Relaxed structures from a DFT study of SiBr3Cl adsorbed on Si-terminated C49-TiSi2(021) (axes a < c < b)

They can include metastable forms and reference structures, such as a clean host or a free molecule. Learned potentials proposed many of the starting structures, and made any amorphous part.

A slab (Br3ClSi61Ti30), relaxed in rev-vdW-DF2 with the first 50 atoms held:
95
Lattice="11.7086 0 0 -1.6479 11.592 0 0 0 27.5" pbc="T T F"
Si 1.822 2.099 6
Si 10.859 4.418 6
Si 8.188 6.736 6
Si 5.517 9.055 6
Si 2.845 11.373 6
Si 8.806 2.053 6.371
Si 6.135 4.371 6.371
Si 3.464 6.689 6.371
Si 0.793 9.008 6.371
Si 9.83 11.326 6.371
Ti 7.108 0.096 7.026
Ti 4.437 2.414 7.026
Ti 1.766 4.732 7.026
Ti -0.906 7.051 7.026
Ti 8.132 9.369 7.026
Ti 11.299 2.226 7.299
Ti 8.627 4.544 7.299
Ti 5.956 6.863 7.299
Ti 3.285 9.181 7.299
Ti 0.614 11.499 7.299
Si 9.6 0.269 7.954
Si 6.929 2.587 7.954
Si 4.258 4.906 7.954
Si 1.586 7.224 7.954
Si -1.085 9.543 7.954
Si 4.876 0.222 8.325
Si 2.205 2.541 8.325
Si -0.466 4.859 8.325
Si 8.571 7.177 8.325
Si 5.9 9.496 8.325
Si 0.732 0.844 9.162
Si 9.77 3.162 9.162
Si 7.098 5.481 9.162
Si 4.427 7.799 9.162
Si 1.756 10.117 9.162
Si 7.717 0.797 9.533
Si 5.045 3.115 9.533
Si 2.374 5.434 9.533
Si -0.297 7.752 9.533
Si 8.74 10.07 9.533
Ti 3.347 1.158 10.188
Ti 0.676 3.477 10.188
Ti 9.713 5.795 10.188
Ti 7.042 8.114 10.188
Ti 4.371 10.432 10.188
Ti 10.209 0.97 10.46
Ti 7.538 3.289 10.46
Ti 4.866 5.607 10.46
Ti 2.195 7.926 10.46
Ti -0.476 10.244 10.46
Si 5.844 1.337 11.136
Si 3.174 3.655 11.135
Si 0.501 5.974 11.136
Si 9.539 8.293 11.135
Si 6.867 10.612 11.136
Si 1.15 1.324 11.516
Si 10.187 3.642 11.516
Si 7.514 5.96 11.515
Si 4.843 8.279 11.516
Si 2.171 10.597 11.516
Si 8.714 1.948 12.324
Si 6.044 4.266 12.327
Si 3.373 6.584 12.327
Si 0.701 8.902 12.327
Si 9.739 11.222 12.328
Si 3.925 1.825 12.812
Si 1.259 4.141 12.809
Si 10.288 6.462 12.816
Si 7.619 8.782 12.809
Si 4.948 11.098 12.813
Ti 11.251 2.172 13.336
Ti 8.579 4.487 13.334
Ti 5.91 6.808 13.337
Ti 3.236 9.126 13.338
Ti 0.565 11.445 13.339
Ti 6.46 2.049 13.615
Ti 3.791 4.367 13.614
Ti 1.117 6.684 13.615
Ti 10.155 9.003 13.615
Ti 7.484 11.323 13.614
Si -0.547 4.756 14.35
Si 4.793 0.127 14.366
Si 2.125 2.446 14.369
Si 8.48 7.088 14.363
Si 5.818 9.401 14.367
Si 8.884 2.145 14.641
Si 6.217 4.464 14.644
Si 3.549 6.785 14.642
Si 0.871 9.098 14.644
Si 9.911 11.418 14.645
Br 11.072 2.376 17.801
Br 1.653 5.169 17.848
Br 9.793 5.76 17.817
Si -0.307 4.434 18.554
Cl -0.334 4.41 20.596

A slab (Br3ClSi61Ti30), relaxed in rev-vdW-DF2 with the first 50 atoms held:
95
Lattice="11.7086 0 0 -1.6479 11.592 0 0 0 27.5" pbc="T T F"
Si 1.822 2.099 6
Si 10.859 4.418 6
Si 8.188 6.736 6
Si 5.517 9.055 6
Si 2.845 11.373 6
Si 8.806 2.053 6.371
Si 6.135 4.371 6.371
Si 3.464 6.689 6.371
Si 0.793 9.008 6.371
Si 9.83 11.326 6.371
Ti 7.108 0.096 7.026
Ti 4.437 2.414 7.026
Ti 1.766 4.732 7.026
Ti -0.906 7.051 7.026
Ti 8.132 9.369 7.026
Ti 11.299 2.226 7.299
Ti 8.627 4.544 7.299
Ti 5.956 6.863 7.299
Ti 3.285 9.181 7.299
Ti 0.614 11.499 7.299
Si 9.6 0.269 7.954
Si 6.929 2.587 7.954
Si 4.258 4.906 7.954
Si 1.586 7.224 7.954
Si -1.085 9.543 7.954
Si 4.876 0.222 8.325
Si 2.205 2.541 8.325
Si -0.466 4.859 8.325
Si 8.571 7.177 8.325
Si 5.9 9.496 8.325
Si 0.732 0.844 9.162
Si 9.77 3.162 9.162
Si 7.098 5.481 9.162
Si 4.427 7.799 9.162
Si 1.756 10.117 9.162
Si 7.717 0.797 9.533
Si 5.045 3.115 9.533
Si 2.374 5.434 9.533
Si -0.297 7.752 9.533
Si 8.74 10.07 9.533
Ti 3.347 1.158 10.188
Ti 0.676 3.477 10.188
Ti 9.713 5.795 10.188
Ti 7.042 8.114 10.188
Ti 4.371 10.432 10.188
Ti 10.209 0.97 10.46
Ti 7.538 3.289 10.46
Ti 4.866 5.607 10.46
Ti 2.195 7.926 10.46
Ti -0.476 10.244 10.46
Si 5.845 1.336 11.134
Si 3.171 3.655 11.136
Si 0.501 5.974 11.136
Si 9.538 8.294 11.136
Si 6.868 10.61 11.136
Si 1.149 1.325 11.516
Si 10.186 3.642 11.515
Si 7.515 5.961 11.516
Si 4.843 8.279 11.516
Si 2.174 10.598 11.516
Si 8.716 1.948 12.327
Si 6.045 4.267 12.327
Si 3.373 6.584 12.327
Si 0.702 8.903 12.327
Si 9.738 11.221 12.323
Si 3.931 1.823 12.808
Si 1.251 4.144 12.816
Si 10.291 6.464 12.811
Si 7.62 8.78 12.815
Si 4.949 11.099 12.811
Ti 11.25 2.169 13.334
Ti 8.582 4.49 13.337
Ti 5.908 6.808 13.339
Ti 3.237 9.127 13.339
Ti 0.567 11.447 13.335
Ti 6.463 2.048 13.613
Ti 3.789 4.365 13.613
Ti 1.119 6.685 13.616
Ti 10.156 9.006 13.615
Ti 7.483 11.323 13.616
Si 2.126 2.437 14.349
Si 4.798 0.127 14.368
Si -0.555 4.77 14.365
Si 8.49 7.083 14.368
Si 5.816 9.402 14.367
Si 8.888 2.146 14.644
Si 6.218 4.465 14.643
Si 3.544 6.779 14.644
Si 0.874 9.101 14.644
Si 9.907 11.42 14.64
Br 4.263 2.639 17.822
Br 0.72 3.38 17.814
Br 0.209 11.539 17.816
Si 2.28 1.996 18.548
Cl 2.267 1.984 20.591

A slab (Br3ClSi61Ti30), relaxed in rev-vdW-DF2 with the first 50 atoms held:
95
Lattice="11.7086 0 0 -1.6479 11.592 0 0 0 27.5" pbc="T T F"
Si 1.822 2.099 6
Si 10.859 4.418 6
Si 8.188 6.736 6
Si 5.517 9.055 6
Si 2.845 11.373 6
Si 8.806 2.053 6.371
Si 6.135 4.371 6.371
Si 3.464 6.689 6.371
Si 0.793 9.008 6.371
Si 9.83 11.326 6.371
Ti 7.108 0.096 7.026
Ti 4.437 2.414 7.026
Ti 1.766 4.732 7.026
Ti -0.906 7.051 7.026
Ti 8.132 9.369 7.026
Ti 11.299 2.226 7.299
Ti 8.627 4.544 7.299
Ti 5.956 6.863 7.299
Ti 3.285 9.181 7.299
Ti 0.614 11.499 7.299
Si 9.6 0.269 7.954
Si 6.929 2.587 7.954
Si 4.258 4.906 7.954
Si 1.586 7.224 7.954
Si -1.085 9.543 7.954
Si 4.876 0.222 8.325
Si 2.205 2.541 8.325
Si -0.466 4.859 8.325
Si 8.571 7.177 8.325
Si 5.9 9.496 8.325
Si 0.732 0.844 9.162
Si 9.77 3.162 9.162
Si 7.098 5.481 9.162
Si 4.427 7.799 9.162
Si 1.756 10.117 9.162
Si 7.717 0.797 9.533
Si 5.045 3.115 9.533
Si 2.374 5.434 9.533
Si -0.297 7.752 9.533
Si 8.74 10.07 9.533
Ti 3.347 1.158 10.188
Ti 0.676 3.477 10.188
Ti 9.713 5.795 10.188
Ti 7.042 8.114 10.188
Ti 4.371 10.432 10.188
Ti 10.209 0.97 10.46
Ti 7.538 3.289 10.46
Ti 4.866 5.607 10.46
Ti 2.195 7.926 10.46
Ti -0.476 10.244 10.46
Si 5.845 1.337 11.136
Si 3.173 3.656 11.136
Si 0.501 5.973 11.136
Si 9.538 8.293 11.135
Si 6.867 10.611 11.136
Si 1.149 1.323 11.515
Si 10.187 3.643 11.516
Si 7.515 5.962 11.516
Si 4.843 8.279 11.516
Si 2.173 10.598 11.516
Si 8.716 1.946 12.323
Si 6.045 4.267 12.328
Si 3.373 6.584 12.327
Si 0.702 8.903 12.327
Si 9.739 11.222 12.327
Si 3.928 1.825 12.811
Si 1.255 4.141 12.817
Si 10.289 6.467 12.808
Si 7.62 8.78 12.811
Si 4.949 11.098 12.814
Ti 11.249 2.17 13.334
Ti 8.582 4.49 13.335
Ti 5.909 6.808 13.339
Ti 3.237 9.126 13.339
Ti 0.567 11.446 13.337
Ti 6.464 2.049 13.615
Ti 3.79 4.367 13.616
Ti 1.117 6.684 13.612
Ti 10.156 9.005 13.613
Ti 7.486 11.321 13.616
Si -0.558 4.766 14.35
Si 4.795 0.129 14.368
Si 2.13 2.439 14.364
Si 8.488 7.086 14.367
Si 5.819 9.4 14.367
Si 8.889 2.142 14.64
Si 6.216 4.464 14.644
Si 3.541 6.781 14.644
Si 0.874 9.103 14.642
Si 9.911 11.421 14.644
Br 0.681 3.614 17.821
Br 8.804 4.09 17.839
Br -0.709 6.956 17.8
Si 10.743 4.896 18.552
Cl 10.746 4.906 20.594

A slab (Br3ClSi61Ti30), relaxed in rev-vdW-DF2 with the first 50 atoms held:
95
Lattice="11.7086 0 0 -1.6479 11.592 0 0 0 27.5" pbc="T T F"
Si 1.822 2.099 6
Si 10.859 4.418 6
Si 8.188 6.736 6
Si 5.517 9.055 6
Si 2.845 11.373 6
Si 8.806 2.053 6.371
Si 6.135 4.371 6.371
Si 3.464 6.689 6.371
Si 0.793 9.008 6.371
Si 9.83 11.326 6.371
Ti 7.108 0.096 7.026
Ti 4.437 2.414 7.026
Ti 1.766 4.732 7.026
Ti -0.906 7.051 7.026
Ti 8.132 9.369 7.026
Ti 11.299 2.226 7.299
Ti 8.627 4.544 7.299
Ti 5.956 6.863 7.299
Ti 3.285 9.181 7.299
Ti 0.614 11.499 7.299
Si 9.6 0.269 7.954
Si 6.929 2.587 7.954
Si 4.258 4.906 7.954
Si 1.586 7.224 7.954
Si -1.085 9.543 7.954
Si 4.876 0.222 8.325
Si 2.205 2.541 8.325
Si -0.466 4.859 8.325
Si 8.571 7.177 8.325
Si 5.9 9.496 8.325
Si 0.732 0.844 9.162
Si 9.77 3.162 9.162
Si 7.098 5.481 9.162
Si 4.427 7.799 9.162
Si 1.756 10.117 9.162
Si 7.717 0.797 9.533
Si 5.045 3.115 9.533
Si 2.374 5.434 9.533
Si -0.297 7.752 9.533
Si 8.74 10.07 9.533
Ti 3.347 1.158 10.188
Ti 0.676 3.477 10.188
Ti 9.713 5.795 10.188
Ti 7.042 8.114 10.188
Ti 4.371 10.432 10.188
Ti 10.209 0.97 10.46
Ti 7.538 3.289 10.46
Ti 4.866 5.607 10.46
Ti 2.195 7.926 10.46
Ti -0.476 10.244 10.46
Si 5.844 1.338 11.135
Si 3.172 3.656 11.134
Si 0.502 5.973 11.134
Si 9.54 8.292 11.135
Si 6.867 10.611 11.135
Si 1.149 1.323 11.517
Si 10.185 3.642 11.517
Si 7.514 5.96 11.516
Si 4.844 8.28 11.516
Si 2.172 10.597 11.516
Si 8.714 1.948 12.327
Si 6.044 4.266 12.328
Si 3.372 6.584 12.32
Si 0.702 8.903 12.328
Si 9.739 11.22 12.327
Si 3.923 1.827 12.809
Si 1.252 4.141 12.813
Si 10.293 6.46 12.81
Si 7.623 8.777 12.812
Si 4.946 11.1 12.813
Ti 11.25 2.169 13.338
Ti 8.577 4.49 13.34
Ti 5.904 6.808 13.338
Ti 3.238 9.122 13.338
Ti 0.567 11.443 13.34
Ti 6.46 2.049 13.615
Ti 3.787 4.367 13.611
Ti 1.118 6.683 13.611
Ti 10.157 9.002 13.615
Ti 7.484 11.321 13.615
Si 4.786 0.136 14.363
Si 2.122 2.446 14.368
Si -0.548 4.763 14.368
Si 8.496 7.077 14.365
Si 5.822 9.405 14.358
Si 8.886 2.144 14.643
Si 6.211 4.464 14.645
Si 3.537 6.774 14.636
Si 0.874 9.096 14.646
Si 9.91 11.417 14.643
Br 6.416 7.379 17.703
Br 3.752 9.821 17.686
Br 3.006 6.338 18.29
Si 4.484 7.951 18.616
Cl 4.738 8.243 20.621
